Relaxed structures: P-3m1 La2O3(01-11) on Pbca ZnAs(001)

3 cells of La2O3(01-11) on 2 of ZnAs(001), with [10-1-1] along [110]; the film is strained by +3.6% and −3.8% in the plane and +0.7% along its normal. The learned potential PET-MAD placed the film on the substrate, for up to three pairs of terminations. DFT then relaxed up to 6 Å on each side of the interface, with the rest of the substrate held and the rest of the film rigid, and the same atoms of each slab alone.

The interface (48 As, 42 La, 63 O and 48 Zn atoms), relaxed in r2SCAN+rVV10:
201
Lattice="5.6609 7.2148 0 -5.6609 7.2148 0 0 0 56" pbc="T T F"
As -2.061 4 6.822
As -0.773 7.605 6.824
As 4.888 7.605 6.824
As -2.061 11.214 6.822
Zn -0.07 2.583 7.376
Zn -2.767 6.191 7.372
Zn 2.894 6.191 7.372
Zn -0.07 9.798 7.376
As 2.081 3.061 8.482
As -4.917 6.665 8.483
As 0.744 6.665 8.483
As 2.081 10.275 8.482
Zn -0.489 4.617 8.785
Zn -2.356 8.223 8.787
Zn 3.305 8.223 8.787
Zn -0.489 11.832 8.785
Zn 0.276 0.868 10.461
Zn -3.106 4.474 10.463
Zn 2.555 4.474 10.463
Zn 0.276 8.082 10.461
As -0.797 3.087 10.726
As -2.034 6.692 10.727
As 3.627 6.692 10.727
As -0.797 10.302 10.726
As 0.777 4.141 12.24
As -3.608 7.749 12.24
As 2.053 7.749 12.24
As 0.777 11.356 12.24
Zn -0.22 6.379 12.48
Zn -2.61 9.986 12.48
Zn 3.051 9.986 12.48
Zn -0.22 13.593 12.48
Zn 0.22 2.771 14.236
Zn -3.051 6.379 14.236
Zn 2.61 6.379 14.236
Zn 0.22 9.986 14.236
As -2.053 4.141 14.476
As -0.777 7.749 14.476
As 4.884 7.749 14.476
As -2.053 11.356 14.476
As 2.053 3.073 16.006
As -4.884 6.681 16.006
As 0.777 6.681 16.006
As 2.053 10.288 16.006
Zn -0.22 4.444 16.246
Zn -2.61 8.051 16.246
Zn 3.051 8.051 16.246
Zn -0.22 11.658 16.246
Zn 0.22 0.836 18.002
Zn -3.051 4.444 18.002
Zn 2.61 4.444 18.002
Zn 0.22 8.051 18.002
As -0.777 3.074 18.242
As -2.053 6.681 18.242
As 3.608 6.681 18.242
As -0.777 10.288 18.242
As 0.777 4.141 19.771
As -3.608 7.749 19.771
As 2.053 7.749 19.771
As 0.777 11.356 19.771
Zn -0.22 6.379 20.011
Zn -2.61 9.986 20.011
Zn 3.051 9.986 20.011
Zn -0.22 13.593 20.011
Zn 0.22 2.771 21.767
Zn -3.051 6.379 21.767
Zn 2.61 6.379 21.767
Zn 0.22 9.986 21.767
As -2.053 4.141 22.007
As -0.777 7.749 22.007
As 4.884 7.749 22.007
As -2.053 11.356 22.007
As 2.043 3.079 23.541
As -4.878 6.627 23.492
As 0.793 6.692 23.512
As 2.033 10.268 23.523
Zn -0.26 4.489 23.762
Zn -2.553 8.083 23.775
Zn 3.129 8.079 23.787
Zn -0.309 11.623 23.897
Zn 0.529 1.084 25.319
Zn 0.437 8.334 25.371
Zn -3.122 4.447 25.514
Zn 2.458 4.494 25.554
As -0.783 3.08 25.716
As -2.058 6.652 25.705
As 3.572 6.652 25.729
As -0.791 10.308 26.009
Zn 0.074 6.301 26.83
Zn 0.061 13.454 26.774
As -3.637 7.676 27.209
As 2.018 7.741 27.212
As 0.693 4.114 27.346
As 0.956 11.363 27.377
Zn 3.231 9.847 27.513
Zn -2.879 9.942 27.508
O -1.514 2.456 29.224
O -3.119 9.813 29.451
O 0.483 9.498 29.767
La 0.474 1.316 30.086
La -1.389 8.421 30.253
La 2.374 8.398 30.291
La -1.391 4.651 30.582
O 4.28 6.46 30.622
La 2.4 4.671 30.676
O -3.168 6.359 30.694
O 0.459 6.399 30.717
La 0.528 11.738 30.663
O 0.466 3.375 31.222
O 2.475 10.614 31.373
O -1.404 10.695 31.41
O 0.518 0.839 32.334
O -1.399 8.055 32.515
O 2.415 7.993 32.558
La -3.278 6.795 33.148
La 4.327 6.802 33.148
La 0.486 6.799 33.19
O -1.35 4.877 33.337
O 2.344 4.864 33.276
O 0.535 12.098 33.331
La 0.507 2.976 33.591
La -1.39 10.189 33.68
La 2.417 10.178 33.677
O -1.332 1.783 34.372
O -3.303 9.013 34.377
O 0.508 9.033 34.398
O -3.263 6.315 35.491
O 0.511 6.315 35.491
O 4.285 6.315 35.491
La -1.376 5.121 36.197
La 2.398 5.121 36.197
La 0.511 12.336 36.197
O 0.511 3.196 36.436
O -1.376 10.41 36.436
O 2.398 10.41 36.436
La -3.263 8.486 36.672
La 0.511 8.486 36.672
La 4.285 8.486 36.672
O -5.15 7.291 37.378
O -1.377 7.291 37.378
O 2.398 7.291 37.378
O -1.376 4.597 38.479
O 2.398 4.597 38.479
O 0.511 11.811 38.479
La 0.511 3.402 39.184
La -1.376 10.617 39.184
La 2.398 10.617 39.184
O -3.263 8.692 39.423
O 0.511 8.692 39.423
O 4.285 8.692 39.423
La -5.15 6.767 39.66
La -1.376 6.767 39.66
La 2.398 6.767 39.66
O -3.264 5.573 40.365
O 0.511 5.573 40.365
O 4.285 5.573 40.365
O 0.511 2.878 41.466
O -1.376 10.093 41.466
O 2.398 10.093 41.466
La -3.263 8.899 42.172
La 0.511 8.899 42.172
La 4.285 8.899 42.172
O -5.149 6.973 42.41
O -1.375 6.973 42.41
O 2.398 6.973 42.41
La -3.263 5.049 42.647
La 0.511 5.049 42.647
La -1.376 12.264 42.647
O -1.377 3.854 43.352
O 2.397 3.854 43.352
O 0.511 11.069 43.352
O -3.261 8.419 44.455
O 0.512 8.419 44.455
O 4.286 8.419 44.455
La -5.15 7.244 45.145
La -1.376 7.244 45.145
La 2.398 7.244 45.145
O -3.262 5.327 45.507
O 0.512 5.327 45.507
O -1.375 12.542 45.507
La -1.377 3.398 45.683
La 2.397 3.398 45.683
La 0.51 10.612 45.683
O 0.511 2.17 46.355
O -1.375 9.385 46.355
O 2.398 9.385 46.355
O -5.149 6.807 47.414
O -1.375 6.807 47.414
O 2.399 6.807 47.414
La -3.264 5.63 48.096
La 0.51 5.63 48.096
La 4.284 5.63 48.096
O -1.373 3.855 48.184
O 2.401 3.855 48.184
O 0.514 11.07 48.184
La 0.509 1.698 48.628
La -1.377 8.912 48.628
La 2.397 8.912 48.628
O -3.263 7.762 49.259
O 0.511 7.762 49.259
O 4.285 7.762 49.259

The strained slab of P-3m1 La2O3(01-11) alone (42 La and 63 O atoms), relaxed in r2SCAN+rVV10:
105
Lattice="5.6609 7.2148 0 -5.6609 7.2148 0 0 0 33.6" pbc="T T F"
O -1.383 2.488 6.915
O -3.27 9.703 6.915
O 0.504 9.703 6.915
La 0.504 1.354 7.575
La -1.383 8.569 7.575
La 2.39 8.569 7.575
O -3.271 6.388 8.006
O 0.503 6.388 8.006
O 4.277 6.388 8.006
La -1.384 4.635 8.084
La 2.39 4.635 8.084
La 0.504 11.85 8.084
O 0.503 3.451 8.775
O -1.383 10.666 8.775
O 2.39 10.666 8.775
O 0.503 0.848 9.844
O -1.384 8.063 9.844
O 2.39 8.063 9.844
La -3.27 6.843 10.53
La 0.504 6.843 10.53
La 4.277 6.843 10.53
O -1.384 4.908 10.708
O 2.39 4.908 10.708
O 0.503 12.123 10.708
La 0.503 3.001 11.059
La -1.384 10.216 11.059
La 2.39 10.216 11.059
O -1.384 1.827 11.767
O -3.271 9.041 11.767
O 0.503 9.041 11.767
O -3.271 6.367 12.87
O 0.503 6.367 12.87
O 4.277 6.367 12.87
La -1.384 5.173 13.575
La 2.39 5.173 13.575
La 0.503 12.388 13.575
O 0.504 3.248 13.814
O -1.383 10.463 13.814
O 2.39 10.463 13.814
La -3.271 8.538 14.05
La 0.503 8.538 14.05
La 4.277 8.538 14.05
O -5.158 7.343 14.756
O -1.384 7.343 14.756
O 2.39 7.343 14.756
O -1.384 4.649 15.857
O 2.39 4.649 15.857
O 0.503 11.864 15.857
La 0.503 3.454 16.562
La -1.384 10.669 16.562
La 2.39 10.669 16.562
O -3.27 8.744 16.801
O 0.504 8.744 16.801
O 4.277 8.744 16.801
La -5.158 6.82 17.038
La -1.384 6.82 17.038
La 2.39 6.82 17.038
O -3.271 5.625 17.743
O 0.503 5.625 17.743
O 4.277 5.625 17.743
O 0.503 2.93 18.844
O -1.384 10.145 18.844
O 2.39 10.145 18.844
La -3.271 8.951 19.55
La 0.503 8.951 19.55
La 4.277 8.951 19.55
O -5.157 7.025 19.788
O -1.383 7.025 19.788
O 2.39 7.025 19.788
La -3.271 5.101 20.025
La 0.503 5.101 20.025
La -1.384 12.316 20.025
O -1.384 3.906 20.73
O 2.39 3.906 20.73
O 0.503 11.121 20.73
O -3.269 8.471 21.833
O 0.505 8.471 21.833
O 4.279 8.471 21.833
La -5.157 7.296 22.523
La -1.383 7.296 22.523
La 2.39 7.296 22.523
O -3.27 5.38 22.885
O 0.504 5.379 22.885
O -1.383 12.594 22.885
La -1.385 3.45 23.062
La 2.389 3.45 23.062
La 0.502 10.664 23.062
O 0.503 2.222 23.733
O -1.383 9.437 23.733
O 2.39 9.437 23.733
O -5.157 6.859 24.792
O -1.383 6.859 24.792
O 2.391 6.859 24.792
La -3.272 5.682 25.474
La 0.502 5.682 25.474
La 4.276 5.682 25.474
O -1.381 3.908 25.562
O 2.393 3.908 25.562
O 0.507 11.122 25.562
La 0.502 1.75 26.006
La -1.385 8.965 26.006
La 2.389 8.965 26.006
O -3.271 7.814 26.637
O 0.503 7.814 26.637
O 4.277 7.814 26.637
